Relaxed structures from a DFT study of benzaldehyde adsorbed on hydroxylated monoclinic HfO2(-111), with 2.3 terminal OH and 2.3 bridging OH per nm²

They can include metastable forms and reference structures, such as a clean host or a free molecule. Learned potentials proposed many of the starting structures, and made any amorphous part.

A slab (C7H18Hf36O79), relaxed in r2SCAN+rVV10 with the first 45 atoms held:
140
Lattice="11.8704 0 0 -4.9449 11.0328 0 0 0 32" pbc="T T F"
H 5.751 0.775 5.004
H 0.148 4.439 5
H 6.411 8.122 5.001
O 6.536 0.742 5.556
O 0.933 4.409 5.553
O 7.196 8.091 5.554
H 7.313 2.317 5.789
H 1.708 5.995 5.787
H -3.897 9.674 5.787
O 7.827 3.063 6.194
O 2.221 6.74 6.193
O -3.384 10.418 6.194
O 10.59 0.437 6.717
O 4.985 4.115 6.717
O -0.62 7.793 6.717
O 4.18 0.523 6.891
O -1.425 4.201 6.891
O 4.84 7.878 6.891
O 1.743 1.992 7.309
Hf 9.5 2.307 7.263
O 8.008 5.67 7.308
Hf 3.895 5.984 7.263
O 2.403 9.348 7.307
Hf -1.71 9.662 7.263
Hf 6.26 0.164 7.485
O 8.253 0.694 7.528
Hf 3.756 2.563 7.468
Hf 0.655 3.841 7.484
O 2.648 4.372 7.528
Hf -1.849 6.241 7.467
Hf 6.92 7.519 7.484
O -2.957 8.05 7.527
Hf 4.416 9.918 7.467
Hf 0.508 0.409 7.787
Hf 6.774 4.087 7.787
Hf 1.168 7.764 7.787
O 5.817 2.115 8.188
O 0.213 5.793 8.187
O 6.478 9.47 8.187
O -0.555 2.245 8.378
O 5.71 5.923 8.378
O 0.104 9.6 8.378
O 8.502 3.201 8.729
O 2.897 6.879 8.728
O -2.708 10.556 8.728
O 3.7 2.764 9.435
O -1.909 6.444 9.432
O 4.359 10.119 9.435
O 6.612 0.151 9.793
O 1.009 3.825 9.786
O 7.274 7.502 9.787
O 0.205 0.297 9.938
O 6.471 3.975 9.938
O 0.864 7.661 9.941
Hf 5.491 1.976 10.296
Hf -0.114 5.656 10.292
Hf 6.155 9.332 10.294
Hf -0.269 2.276 10.539
Hf 5.998 5.953 10.546
O 4.224 0.413 10.617
O -1.382 4.09 10.61
O 4.889 7.768 10.622
Hf 0.389 9.639 10.583
O 9.623 1.68 10.675
Hf 8.511 3.493 10.75
O 4.022 5.361 10.674
Hf 2.904 7.179 10.748
O -1.584 9.034 10.688
Hf -2.691 10.846 10.756
Hf 8.36 0.116 10.985
Hf 2.759 3.802 10.979
Hf -2.85 7.47 10.985
O 1.771 1.79 11.35
O 8.034 5.465 11.354
O 2.43 9.154 11.353
O 7.232 1.95 11.518
O 1.631 5.639 11.493
O -3.97 9.306 11.506
O -1.061 6.676 11.839
O 5.215 10.358 11.844
O 4.562 3.006 11.85
O -0.285 2.537 12.568
O 5.987 6.199 12.581
O 0.382 9.914 12.618
O 8.803 3.521 12.922
O 3.204 7.202 12.913
O -2.391 10.877 12.948
O 2.42 3.684 13.057
O -3.197 7.317 13.079
O 3.096 11.017 13.082
Hf 1.464 1.681 13.486
Hf 7.741 5.354 13.509
Hf 2.123 9.038 13.504
O -0.007 5.058 13.735
O 6.268 8.742 13.747
O 5.598 1.397 13.835
Hf 7.596 1.92 13.801
Hf 4.493 3.233 13.811
Hf 1.983 5.609 13.79
Hf -1.113 6.88 13.8
Hf -3.603 9.276 13.794
Hf 5.164 10.559 13.804
O 0.248 0.091 14.002
Hf -1.256 3.465 14.033
O 6.521 3.772 14.033
Hf 5.004 7.15 14.027
O 0.903 7.439 13.99
Hf -0.615 10.834 14.161
O 9.678 1.565 14.405
O 4.055 5.26 14.411
O -1.541 8.869 14.355
O 3.237 1.729 14.502
O -2.344 5.332 14.583
O 3.935 9.015 14.569
O 0.422 2.709 15.104
O 6.681 6.39 15.12
O 1.147 10.028 15.102
H 0.941 3.473 15.475
H 7.203 7.142 15.5
H 1.662 10.752 15.53
O 1.699 5.006 15.723
O -3.866 8.728 15.745
O 7.399 1.33 15.757
H 8.244 1.278 16.212
H 2.509 4.939 16.236
H -3.028 8.675 16.216
H 5.529 1.892 16.431
O -1.234 10.945 16.356
H 6.078 4.267 16.799
C 4.841 2.526 16.982
C 3.202 0.663 17.188
C 5.173 3.847 17.224
C 3.645 2.004 17.503
H 2.315 0.304 17.737
C 4.328 4.647 17.999
H 4.589 5.684 18.176
C 2.815 2.803 18.296
C 3.158 4.126 18.542
H 1.891 2.392 18.687
H 2.506 4.755 19.134

A slab (C7H18Hf36O79), relaxed in r2SCAN+rVV10 with the first 45 atoms held:
140
Lattice="11.8704 0 0 -4.9449 11.0328 0 0 0 32" pbc="T T F"
H 5.751 0.775 5.004
H 0.148 4.439 5
H 6.411 8.122 5.001
O 6.536 0.742 5.556
O 0.933 4.409 5.553
O 7.196 8.091 5.554
H 7.313 2.317 5.789
H 1.708 5.995 5.787
H -3.897 9.674 5.787
O 7.827 3.063 6.194
O 2.221 6.74 6.193
O -3.384 10.418 6.194
O 10.59 0.437 6.717
O 4.985 4.115 6.717
O -0.62 7.793 6.717
O 4.18 0.523 6.891
O -1.425 4.201 6.891
O 4.84 7.878 6.891
O 1.743 1.992 7.309
Hf 9.5 2.307 7.263
O 8.008 5.67 7.308
Hf 3.895 5.984 7.263
O 2.403 9.348 7.307
Hf -1.71 9.662 7.263
Hf 6.26 0.164 7.485
O 8.253 0.694 7.528
Hf 3.756 2.563 7.468
Hf 0.655 3.841 7.484
O 2.648 4.372 7.528
Hf -1.849 6.241 7.467
Hf 6.92 7.519 7.484
O -2.957 8.05 7.527
Hf 4.416 9.918 7.467
Hf 0.508 0.409 7.787
Hf 6.774 4.087 7.787
Hf 1.168 7.764 7.787
O 5.817 2.115 8.188
O 0.213 5.793 8.187
O 6.478 9.47 8.187
O -0.555 2.245 8.378
O 5.71 5.923 8.378
O 0.104 9.6 8.378
O 8.502 3.201 8.729
O 2.897 6.879 8.728
O -2.708 10.556 8.728
O 3.699 2.773 9.436
O -1.902 6.452 9.435
O 4.357 10.114 9.43
O 6.609 0.145 9.783
O 1.012 3.83 9.791
O 7.274 7.504 9.791
O 0.205 0.298 9.938
O 6.469 3.981 9.945
O 0.865 7.653 9.938
Hf 5.486 1.981 10.298
Hf -0.112 5.658 10.297
Hf 6.155 9.329 10.293
Hf -0.266 2.279 10.543
Hf 0.39 9.63 10.547
O 4.224 0.411 10.615
O -1.38 4.092 10.601
Hf 5.998 5.962 10.577
O 4.884 7.768 10.613
O 9.627 1.68 10.673
Hf 8.513 3.495 10.742
O 4.027 5.36 10.701
O -1.586 9.036 10.677
Hf 2.911 7.173 10.755
Hf -2.699 10.849 10.75
Hf 8.359 0.117 10.968
Hf 2.758 3.796 10.993
Hf -2.849 7.475 10.99
O 8.046 5.473 11.341
O 1.773 1.791 11.352
O 2.422 9.145 11.354
O 7.237 1.949 11.494
O 1.637 5.637 11.511
O -3.974 9.306 11.508
O 5.203 10.353 11.831
O 4.537 2.985 11.858
O -1.056 6.684 11.852
O -0.272 2.554 12.567
O 6.021 6.26 12.612
O 0.367 9.884 12.584
O 8.825 3.524 12.904
O 3.219 7.221 12.949
O -2.402 10.869 12.921
O 2.419 3.655 13.088
O -3.172 7.339 13.099
O 3.076 11.018 13.056
Hf 1.473 1.685 13.503
Hf 7.759 5.332 13.479
Hf 2.128 9.04 13.508
O -0.009 5.073 13.737
O 5.592 1.377 13.773
Hf 7.591 1.915 13.771
Hf 4.488 3.209 13.828
Hf 1.995 5.608 13.806
Hf -1.11 6.885 13.817
O 6.264 8.748 13.753
Hf -3.62 9.294 13.802
Hf 5.151 10.582 13.787
O 0.229 0.113 13.934
O 6.514 3.733 13.896
Hf -1.247 3.47 14.035
O 0.9 7.454 14.003
Hf -0.605 10.817 14.047
Hf 5 7.184 14.11
O 9.664 1.565 14.389
O 4.053 5.241 14.381
O -1.579 8.916 14.449
O 3.253 1.648 14.577
O -2.337 5.323 14.583
O 3.912 9.07 14.556
O 0.421 2.711 15.099
O 6.708 6.151 15.082
O 1.076 10.063 15.11
H 0.938 3.466 15.491
H 1.599 10.811 15.498
O 7.341 1.353 15.725
O 1.689 5.013 15.723
O -4.006 9.052 15.807
H 8.169 1.272 16.208
H 6.453 8.359 16.195
H 2.468 4.953 16.287
O 5.719 7.674 16.348
H 6.846 3.775 16.405
C 6.457 6.454 16.42
H -3.256 9.001 16.403
C 5.942 4.054 16.928
H 7.4 6.622 16.955
C 5.601 5.396 17.083
H 5.39 2.019 17.255
C 5.106 3.054 17.409
C 4.45 5.732 17.787
H 4.186 6.773 17.917
C 3.934 3.392 18.083
C 3.624 4.729 18.293
H 3.272 2.616 18.448
H 2.722 5 18.829

A slab (C7H18Hf36O79), relaxed in r2SCAN+rVV10 with the first 45 atoms held:
140
Lattice="11.8704 0 0 -4.9449 11.0328 0 0 0 32" pbc="T T F"
H 5.751 0.775 5.004
H 0.148 4.439 5
H 6.411 8.122 5.001
O 6.536 0.742 5.556
O 0.933 4.409 5.553
O 7.196 8.091 5.554
H 7.313 2.317 5.789
H 1.708 5.995 5.787
H -3.897 9.674 5.787
O 7.827 3.063 6.194
O 2.221 6.74 6.193
O -3.384 10.418 6.194
O 10.59 0.437 6.717
O 4.985 4.115 6.717
O -0.62 7.793 6.717
O 4.18 0.523 6.891
O -1.425 4.201 6.891
O 4.84 7.878 6.891
O 1.743 1.992 7.309
Hf 9.5 2.307 7.263
O 8.008 5.67 7.308
Hf 3.895 5.984 7.263
O 2.403 9.348 7.307
Hf -1.71 9.662 7.263
Hf 6.26 0.164 7.485
O 8.253 0.694 7.528
Hf 3.756 2.563 7.468
Hf 0.655 3.841 7.484
O 2.648 4.372 7.528
Hf -1.849 6.241 7.467
Hf 6.92 7.519 7.484
O -2.957 8.05 7.527
Hf 4.416 9.918 7.467
Hf 0.508 0.409 7.787
Hf 6.774 4.087 7.787
Hf 1.168 7.764 7.787
O 5.817 2.115 8.188
O 0.213 5.793 8.187
O 6.478 9.47 8.187
O -0.555 2.245 8.378
O 5.71 5.923 8.378
O 0.104 9.6 8.378
O 8.502 3.201 8.729
O 2.897 6.879 8.728
O -2.708 10.556 8.728
O 3.7 2.763 9.435
O -1.909 6.443 9.432
O 4.359 10.118 9.435
O 6.612 0.15 9.793
O 1.008 3.825 9.786
O 7.274 7.502 9.787
O 0.205 0.297 9.938
O 6.47 3.974 9.937
O 0.864 7.66 9.941
Hf 5.491 1.975 10.296
Hf -0.114 5.656 10.292
Hf 6.154 9.331 10.294
Hf -0.269 2.275 10.539
Hf 5.997 5.952 10.546
O 4.224 0.413 10.617
O -1.383 4.089 10.611
O 4.889 7.768 10.622
Hf 0.389 9.638 10.582
O 9.622 1.679 10.675
O 4.021 5.36 10.673
Hf 2.904 7.178 10.748
O -1.584 9.033 10.687
Hf 8.511 3.492 10.75
Hf -2.691 10.846 10.756
Hf 8.359 0.115 10.985
Hf 2.759 3.801 10.979
Hf -2.851 7.469 10.984
O 1.77 1.789 11.35
O 8.034 5.464 11.354
O 2.43 9.153 11.353
O 7.231 1.949 11.518
O 1.63 5.638 11.493
O -3.97 9.306 11.506
O -1.062 6.675 11.838
O 5.215 10.357 11.844
O 4.561 3.005 11.85
O -0.286 2.535 12.568
O 5.986 6.198 12.581
O 0.382 9.912 12.617
O 8.802 3.52 12.922
O 3.204 7.201 12.913
O -2.392 10.877 12.948
O 2.42 3.682 13.057
O -3.199 7.315 13.078
O 3.095 11.016 13.083
Hf 1.463 1.68 13.486
Hf 7.74 5.353 13.51
Hf 2.122 9.036 13.504
O -0.007 5.055 13.735
O 6.267 8.741 13.748
O 5.596 1.396 13.835
Hf 7.594 1.919 13.803
Hf 4.492 3.232 13.811
Hf 1.983 5.607 13.79
Hf -1.113 6.878 13.8
Hf -3.604 9.274 13.793
Hf 5.164 10.558 13.805
O 0.247 0.09 14.003
Hf -1.258 3.463 14.034
O 6.519 3.771 14.034
Hf 5.003 7.149 14.028
O 0.903 7.438 13.991
Hf -0.617 10.832 14.16
O -1.541 8.865 14.349
O 9.676 1.564 14.407
O 4.054 5.258 14.413
O 3.236 1.728 14.504
O -2.344 5.33 14.583
O 3.934 9.014 14.569
O 0.421 2.707 15.104
O 6.68 6.389 15.12
O 1.146 10.027 15.102
H 0.94 3.472 15.475
H 7.203 7.14 15.5
H 1.661 10.751 15.531
O 1.698 5.004 15.723
O -3.864 8.728 15.745
O 7.394 1.333 15.759
H 8.239 1.28 16.214
H 2.509 4.934 16.234
H -3.025 8.675 16.213
O -1.256 10.916 16.346
H 5.507 1.861 16.454
H 6.051 4.232 16.843
C 4.814 2.49 17.004
C 3.173 0.626 17.181
C 5.141 3.811 17.255
C 3.613 1.965 17.509
H 2.282 0.261 17.719
C 4.286 4.605 18.025
H 4.544 5.641 18.21
C 2.773 2.758 18.297
C 3.111 4.08 18.553
H 1.845 2.344 18.676
H 2.452 4.705 19.141

A slab (C7H18Hf36O79), relaxed in r2SCAN+rVV10 with the first 45 atoms held:
140
Lattice="11.8704 0 0 -4.9449 11.0328 0 0 0 32" pbc="T T F"
H 5.751 0.775 5.004
H 0.148 4.439 5
H 6.411 8.122 5.001
O 6.536 0.742 5.556
O 0.933 4.409 5.553
O 7.196 8.091 5.554
H 7.313 2.317 5.789
H 1.708 5.995 5.787
H -3.897 9.674 5.787
O 7.827 3.063 6.194
O 2.221 6.74 6.193
O -3.384 10.418 6.194
O 10.59 0.437 6.717
O 4.985 4.115 6.717
O -0.62 7.793 6.717
O 4.18 0.523 6.891
O -1.425 4.201 6.891
O 4.84 7.878 6.891
O 1.743 1.992 7.309
Hf 9.5 2.307 7.263
O 8.008 5.67 7.308
Hf 3.895 5.984 7.263
O 2.403 9.348 7.307
Hf -1.71 9.662 7.263
Hf 6.26 0.164 7.485
O 8.253 0.694 7.528
Hf 3.756 2.563 7.468
Hf 0.655 3.841 7.484
O 2.648 4.372 7.528
Hf -1.849 6.241 7.467
Hf 6.92 7.519 7.484
O -2.957 8.05 7.527
Hf 4.416 9.918 7.467
Hf 0.508 0.409 7.787
Hf 6.774 4.087 7.787
Hf 1.168 7.764 7.787
O 5.817 2.115 8.188
O 0.213 5.793 8.187
O 6.478 9.47 8.187
O -0.555 2.245 8.378
O 5.71 5.923 8.378
O 0.104 9.6 8.378
O 8.502 3.201 8.729
O 2.897 6.879 8.728
O -2.708 10.556 8.728
O 3.713 2.772 9.434
O -1.921 6.417 9.434
O 4.352 10.118 9.432
O 6.619 0.165 9.802
O 1.005 3.825 9.784
O 7.261 7.494 9.783
O 0.201 0.294 9.937
O 6.47 3.977 9.934
O 0.864 7.648 9.937
Hf 5.498 1.988 10.303
Hf -0.123 5.653 10.299
Hf 6.146 9.326 10.291
Hf 5.987 5.947 10.544
Hf 0.395 9.632 10.543
O 4.238 0.412 10.62
Hf -0.259 2.265 10.559
O 4.876 7.761 10.643
O 9.625 1.692 10.688
O -1.369 4.084 10.65
O 4.003 5.356 10.672
O -1.58 9.03 10.654
Hf -2.692 10.841 10.739
Hf 8.527 3.514 10.762
Hf 2.892 7.161 10.756
Hf 8.362 0.129 10.992
Hf 2.744 3.787 10.983
Hf -2.852 7.473 10.97
O 1.817 1.786 11.311
O 2.425 9.143 11.348
O 8.01 5.471 11.367
O 7.263 1.997 11.533
O 1.598 5.611 11.527
O -3.972 9.305 11.481
O -1.051 6.699 11.844
O 5.198 10.358 11.824
O 4.547 3.014 11.85
O -0.237 2.418 12.577
O 5.952 6.155 12.59
O 0.361 9.858 12.579
O 3.135 7.179 12.924
O -2.396 10.857 12.904
O -3.189 7.335 13.043
O 2.391 3.638 13.078
O 8.855 3.654 13.055
O 3.051 10.995 13.073
Hf 1.502 1.627 13.47
Hf 7.666 5.402 13.539
Hf 2.12 9.034 13.498
O 5.619 1.393 13.727
O 6.233 8.694 13.665
Hf 7.602 1.946 13.827
Hf 4.486 3.212 13.809
Hf 1.907 5.565 13.82
Hf -1.11 6.977 13.811
Hf -3.645 9.268 13.8
Hf 5.149 10.512 13.783
O -0.187 5.074 13.877
O 0.24 0.047 13.983
O 6.49 3.784 14.022
Hf 4.944 7.138 14.027
O 0.883 7.445 14.027
Hf -0.591 10.835 14.037
Hf -1.22 3.278 14.164
O 9.656 1.446 14.334
O 3.991 5.234 14.396
O -1.572 8.954 14.43
O 3.297 1.644 14.557
O 3.908 8.989 14.567
O -2.558 5.874 14.921
O 0.553 2.595 15.085
O 6.568 6.407 15.111
O 1.078 10.069 15.098
H 1.009 3.347 15.54
H 7.095 7.148 15.52
H 1.599 10.804 15.51
O 7.311 1.381 15.747
O 7.865 8.695 15.704
O 1.671 4.982 15.75
O 9.765 3.845 15.907
C -2.162 5.177 16.164
H 8.091 1.416 16.309
H 2.478 4.966 16.273
H -3.274 8.596 16.319
H -1.162 5.583 16.411
H 7.46 3.857 16.94
C 8.744 5.545 17.261
C 7.623 4.762 17.516
H -2.002 7.279 17.837
C -2.901 6.693 18.013
C 6.72 5.148 18.497
H 5.846 4.537 18.693
C 8.064 7.083 18.992
C 6.933 6.311 19.23
H 8.243 7.98 19.572
H 6.224 6.607 19.994

A slab (C7H18Hf36O79), relaxed in r2SCAN+rVV10 with the first 45 atoms held:
140
Lattice="11.8704 0 0 -4.9449 11.0328 0 0 0 32" pbc="T T F"
H 5.751 0.775 5.004
H 0.148 4.439 5
H 6.411 8.122 5.001
O 6.536 0.742 5.556
O 0.933 4.409 5.553
O 7.196 8.091 5.554
H 7.313 2.317 5.789
H 1.708 5.995 5.787
H -3.897 9.674 5.787
O 7.827 3.063 6.194
O 2.221 6.74 6.193
O -3.384 10.418 6.194
O 10.59 0.437 6.717
O 4.985 4.115 6.717
O -0.62 7.793 6.717
O 4.18 0.523 6.891
O -1.425 4.201 6.891
O 4.84 7.878 6.891
O 1.743 1.992 7.309
Hf 9.5 2.307 7.263
O 8.008 5.67 7.308
Hf 3.895 5.984 7.263
O 2.403 9.348 7.307
Hf -1.71 9.662 7.263
Hf 6.26 0.164 7.485
O 8.253 0.694 7.528
Hf 3.756 2.563 7.468
Hf 0.655 3.841 7.484
O 2.648 4.372 7.528
Hf -1.849 6.241 7.467
Hf 6.92 7.519 7.484
O -2.957 8.05 7.527
Hf 4.416 9.918 7.467
Hf 0.508 0.409 7.787
Hf 6.774 4.087 7.787
Hf 1.168 7.764 7.787
O 5.817 2.115 8.188
O 0.213 5.793 8.187
O 6.478 9.47 8.187
O -0.555 2.245 8.378
O 5.71 5.923 8.378
O 0.104 9.6 8.378
O 8.502 3.201 8.729
O 2.897 6.879 8.728
O -2.708 10.556 8.728
O 3.698 2.766 9.435
O -1.906 6.446 9.436
O 4.359 10.12 9.434
O 6.613 0.149 9.786
O 1.007 3.826 9.788
O 7.274 7.501 9.788
O 0.205 0.299 9.938
O 6.47 3.976 9.938
O 0.865 7.655 9.939
Hf 5.49 1.976 10.296
Hf -0.116 5.657 10.299
Hf 6.153 9.331 10.296
Hf -0.268 2.277 10.545
Hf 5.999 5.953 10.546
O 4.223 0.414 10.615
O -1.381 4.091 10.62
O 4.887 7.768 10.621
Hf 0.392 9.634 10.551
O 9.624 1.682 10.674
O 4.019 5.358 10.675
Hf 2.907 7.172 10.75
O -1.582 9.036 10.682
Hf 8.51 3.495 10.753
Hf -2.699 10.848 10.753
Hf 8.361 0.119 10.984
Hf 2.755 3.796 10.986
Hf -2.848 7.472 10.991
O 1.768 1.794 11.355
O 8.035 5.47 11.357
O 2.432 9.149 11.353
O 7.234 1.95 11.508
O 1.63 5.63 11.503
O -3.972 9.304 11.502
O 4.553 3.005 11.85
O 5.216 10.37 11.843
O -1.055 6.681 11.856
O -0.282 2.532 12.578
O 5.98 6.199 12.576
O 0.39 9.914 12.579
O 8.802 3.519 12.922
O 3.198 7.199 12.921
O -2.412 10.883 12.924
O 2.421 3.663 13.08
O -3.186 7.328 13.085
O 3.091 11.015 13.083
Hf 1.468 1.677 13.508
Hf 7.733 5.357 13.517
Hf 2.133 9.034 13.503
O 6.251 8.744 13.72
O 5.603 1.394 13.775
Hf 7.594 1.926 13.804
Hf 4.495 3.214 13.812
O -0.008 5.069 13.751
Hf 1.982 5.606 13.799
Hf -1.116 6.889 13.825
Hf -3.619 9.273 13.813
Hf 5.158 10.562 13.806
O 0.245 0.088 14.029
Hf -1.261 3.469 14.037
O 6.511 3.768 14.018
Hf 5.009 7.143 14.034
O 0.902 7.452 14.005
Hf -0.607 10.829 14.05
O 9.67 1.567 14.412
O 4.055 5.243 14.414
O -1.535 8.926 14.363
O 3.261 1.672 14.542
O -2.345 5.332 14.572
O 3.925 9.019 14.574
O 0.418 2.717 15.105
O 6.678 6.392 15.095
O 1.103 10.058 15.093
H 0.94 3.47 15.491
H 7.201 7.158 15.48
H 1.627 10.813 15.467
O 7.351 1.325 15.747
O 1.715 5.017 15.737
O 7.973 8.625 15.707
H 8.188 1.269 16.217
H 2.545 4.984 16.221
H -3.126 8.499 16.286
O -1.58 8.301 17.261
C 2.416 0.021 17.441
C -0.802 9.228 17.379
H -3.311 10.31 17.36
C -1.184 10.651 17.424
H 5.812 0.273 17.519
C 4.773 0.58 17.533
H 0.283 9.037 17.472
C 2.103 1.362 17.577
H 1.068 1.677 17.583
C 4.453 1.925 17.656
C 3.118 2.31 17.691
H 5.246 2.66 17.73
H 2.856 3.355 17.814
